Relaxed crystal structures

CuMg5O6 (P4/mmm), relaxed in r2SCAN+U:
{"group": "P4/mmm", "cell": {"a": 3.001, "c": 12.422}, "sites": [["Cu", "1a", 0, 0, 0], ["O", "1c", 0.5, 0.5, 0], ["O", "2g", 0, 0, 0.1641], ["Mg", "2h", 0.5, 0.5, 0.1617], ["Mg", "2g", 0, 0, 0.3319], ["O", "2h", 0.5, 0.5, 0.3316], ["O", "1b", 0, 0, 0.5], ["Mg", "1d", 0.5, 0.5, 0.5]]}

CuMg5O6 (Pmma), relaxed in r2SCAN+U:
{"group": "Pmma", "cell": {"a": 5.983, "b": 12.513, "c": 2.995}, "sites": [["Cu", "2a", 0, 0, 0], ["O", "2e", 0.25, 0, 0.5855], ["O", "4g", 0, 0.1662, 0], ["Mg", "4k", 0.25, 0.1634, 0.5044], ["Mg", "4g", 0, 0.3329, 0], ["O", "4k", 0.25, 0.3325, 0.5001], ["O", "2b", 0, 0.5, 0], ["Mg", "2f", 0.25, 0.5, 0.5]]}

CuMg5O6 (C2/m), relaxed in r2SCAN+U:
{"group": "C2/m", "cell": {"a": 5.235, "b": 2.933, "c": 14.671, "beta": 93.47}, "sites": [["Cu", "2a", 0, 0, 0], ["O", "4i", 0.5946, 0, 0.0887], ["Mg", "4i", 0.2844, 0, 0.1684], ["O", "4i", 0.9626, 0, 0.2515], ["Mg", "4i", 0.6418, 0, 0.3343], ["O", "4i", 0.3209, 0, 0.4171], ["Mg", "2c", 0, 0, 0.5]]}

CuMg5O6 (C2), relaxed in r2SCAN+U:
{"group": "C2", "cell": {"a": 5.113, "b": 2.995, "c": 29.343, "beta": 91.75}, "sites": [["O", "2a", 0, 0, 0], ["Cu", "4c", 0.2944, 0.1566, 0.0434], ["O", "4c", 0.5958, 0.2879, 0.0876], ["Mg", "4c", 0.9403, 0.2753, 0.1275], ["O", "4c", 0.28, 0.276, 0.169], ["Mg", "4c", 0.62, 0.2761, 0.2103], ["O", "4c", 0.96, 0.2761, 0.2517], ["Mg", "4c", 0.3, 0.2761, 0.2931], ["O", "4c", 0.64, 0.2761, 0.3345], ["Mg", "4c", 0.98, 0.2761, 0.3759], ["O", "4c", 0.32, 0.2761, 0.4172], ["Mg", "4c", 0.66, 0.2761, 0.4586], ["O", "2b", 0, 0.2761, 0.5]]}

CuMg5O6 (C2), relaxed in r2SCAN+U:
{"group": "C2", "cell": {"a": 5.147, "b": 2.972, "c": 44.032, "beta": 89.79}, "sites": [["Cu", "2a", 0, 0, 0], ["O", "4c", 0.4451, 0.9974, 0.0291], ["Cu", "4c", 0.7218, 0.1479, 0.058], ["O", "4c", 1.0094, 0.2721, 0.0874], ["Mg", "4c", 0.3458, 0.26, 0.114], ["O", "4c", 0.678, 0.2607, 0.1416], ["Mg", "4c", 0.0105, 0.2607, 0.1692], ["O", "4c", 0.3429, 0.2607, 0.1968], ["Mg", "4c", 0.6754, 0.2608, 0.2243], ["O", "4c", 0.0078, 0.2608, 0.2519], ["Mg", "4c", 0.3403, 0.2608, 0.2795], ["O", "4c", 0.6728, 0.2608, 0.307], ["Mg", "4c", 0.0052, 0.2608, 0.3346], ["O", "4c", 0.3377, 0.2608, 0.3622], ["Mg", "4c", 0.6701, 0.2608, 0.3897], ["O", "4c", 0.0026, 0.2608, 0.4173], ["Mg", "4c", 0.3351, 0.2608, 0.4449], ["O", "4c", 0.6675, 0.2608, 0.4724], ["Mg", "2b", 0, 0.2608, 0.5]]}

CuMg5O6 (C2/m), relaxed in r2SCAN+U:
{"group": "C2/m", "cell": {"a": 5.208, "b": 2.94, "c": 44.017, "beta": 93.99}, "sites": [["Cu", "2a", 0, 0, 0], ["O", "4i", 0.4062, 0, 0.0284], ["Cu", "4i", 0.8135, 0, 0.0569], ["O", "4i", 0.2497, 0, 0.0863], ["Mg", "4i", 0.5893, 0, 0.113], ["O", "4i", 0.9408, 0, 0.1407], ["Mg", "4i", 0.2915, 0, 0.1683], ["O", "4i", 0.6422, 0, 0.1959], ["Mg", "4i", -0.007, 0, 0.2236], ["O", "4i", 0.3437, 0, 0.2512], ["Mg", "4i", 0.6944, 0, 0.2789], ["O", "4i", 0.0451, 0, 0.3065], ["Mg", "4i", 0.3958, 0, 0.3341], ["O", "4i", 0.7465, 0, 0.3618], ["Mg", "4i", 0.0972, 0, 0.3894], ["O", "4i", 0.4479, 0, 0.4171], ["Mg", "4i", 0.7986, 0, 0.4447], ["O", "4i", 0.1493, 0, 0.4724], ["Mg", "2d", 0, 0.5, 0.5]]}

CuMg5O6 (C2), relaxed in r2SCAN+U:
{"group": "C2", "cell": {"a": 5.167, "b": 2.962, "c": 58.658, "beta": 89.11}, "sites": [["Mg", "2a", 0, 0, 0], ["O", "4c", 0.3334, 0.9877, 0.02], ["Cu", "4c", 0.6178, 0.1096, 0.0421], ["O", "4c", 0.8927, 0.2555, 0.0637], ["Cu", "4c", 0.3234, 0.2478, 0.0854], ["O", "4c", 0.7382, 0.2425, 0.1075], ["Mg", "4c", 0.0596, 0.2423, 0.1275], ["O", "4c", 0.3901, 0.2422, 0.1482], ["Mg", "4c", 0.7201, 0.2422, 0.1689], ["O", "4c", 0.0501, 0.2422, 0.1896], ["Mg", "4c", 0.3801, 0.2422, 0.2103], ["O", "4c", 0.7101, 0.2422, 0.231], ["Mg", "4c", 0.0401, 0.2422, 0.2517], ["O", "4c", 0.3701, 0.2422, 0.2724], ["Mg", "4c", 0.7, 0.2422, 0.2931], ["O", "4c", 0.03, 0.2422, 0.3138], ["Mg", "4c", 0.36, 0.2422, 0.3344], ["O", "4c", 0.69, 0.2422, 0.3551], ["Mg", "4c", 0.02, 0.2422, 0.3758], ["O", "4c", 0.35, 0.2422, 0.3965], ["Mg", "4c", 0.68, 0.2422, 0.4172], ["O", "4c", 0.01, 0.2421, 0.4379], ["Mg", "4c", 0.34, 0.2421, 0.4586], ["O", "4c", 0.67, 0.2421, 0.4793], ["Mg", "2b", 0, 0.2421, 0.5]]}

CuMg4O5 (C2), relaxed in r2SCAN+U:
{"group": "C2", "cell": {"a": 5.171, "b": 2.96, "c": 49.012, "beta": 86.91}, "sites": [["Mg", "2a", 0, 0, 0], ["O", "4c", 0.3247, 0.9878, 0.024], ["Cu", "4c", 0.5995, 0.1093, 0.0504], ["O", "4c", 0.8651, 0.2548, 0.0763], ["Cu", "4c", 0.2864, 0.2473, 0.1024], ["O", "4c", 0.6919, 0.242, 0.1288], ["Mg", "4c", 0.0046, 0.2418, 0.1528], ["O", "4c", 0.3261, 0.2417, 0.1776], ["Mg", "4c", 0.6472, 0.2417, 0.2024], ["O", "4c", 0.9683, 0.2417, 0.2272], ["Mg", "4c", 0.2893, 0.2417, 0.252], ["O", "4c", 0.6104, 0.2417, 0.2768], ["Mg", "4c", 0.9315, 0.2417, 0.3016], ["O", "4c", 0.2525, 0.2417, 0.3264], ["Mg", "4c", 0.5736, 0.2416, 0.3512], ["O", "4c", 0.8947, 0.2416, 0.376], ["Mg", "4c", 0.2157, 0.2416, 0.4008], ["O", "4c", 0.5368, 0.2416, 0.4256], ["Mg", "4c", 0.8579, 0.2416, 0.4504], ["O", "4c", 0.1789, 0.2416, 0.4752], ["Mg", "2b", 0, 0.7416, 0.5]]}
